Crystal record: Mg2CdAs2 (P-4m2)

The formula and the starting structure were drawn at random, so another structure may well be more stable.

How was it computed?
The geometry is from PBEsol (VASP, 450 eV cutoff) under symmetry constraints. Single-point runs followed with r2SCAN (VASP). Values from the machine-learned potential MACE-MPA-0 and PW91 (Quantum ESPRESSO) follow a separate relaxation.

Computing times, on virtual CPUs of a shared server
Method | k-points | One run
PBEsol (VASP) | 10×10×6 | not given
PW91 (Quantum ESPRESSO) | 10×10×6 | 87 s on 4 CPUs
r2SCAN (VASP) | 10×10×6 | not given
MACE-MPA-0 | n/a | under 1 s on 1 CPU
One run is the wall time to compute the 5-atom cell from scratch, at fixed geometry with those k-points, plus any analysis of its bands, orbitals and charges, which differs between methods.

The density of states is a broadened average over interpolated bands, and can be 20% or more from the value at the Fermi level itself.

What does the calculation predict?
Property | Method and value
Formation energy (eV/atom) | PBEsol gives −0.360, MACE-MPA-0 gives −0.367
Volume per atom (Å³) | PBEsol gives 21.29, MACE-MPA-0 gives 22.23, PW91 gives 22.14
Bulk modulus (GPa) | MACE-MPA-0 gives 53
Density of states within 0.4 eV of E_F (states/eV per atom) | PBEsol gives 0.16, r2SCAN gives 0.08, PW91 gives 0.16

It has no band gap in PBEsol, and the states at the Fermi level are mainly As p.

What is known of its stability?
At 0 K, MACE-MPA-0 finds no imaginary vibration in a supercell of 20 atoms.

Where are the atoms?
The crystal is tetragonal (P-4m2). Its primitive cell in extended XYZ format, in Å:
5
Lattice="3.9042 0 0 0 3.9042 0 0 0 6.9847" pbc="T T T"
Mg 0 1.952 1.058
Mg 1.952 0 5.926
As 1.952 0 1.626
As 0 1.952 5.359
Cd 0 0 3.492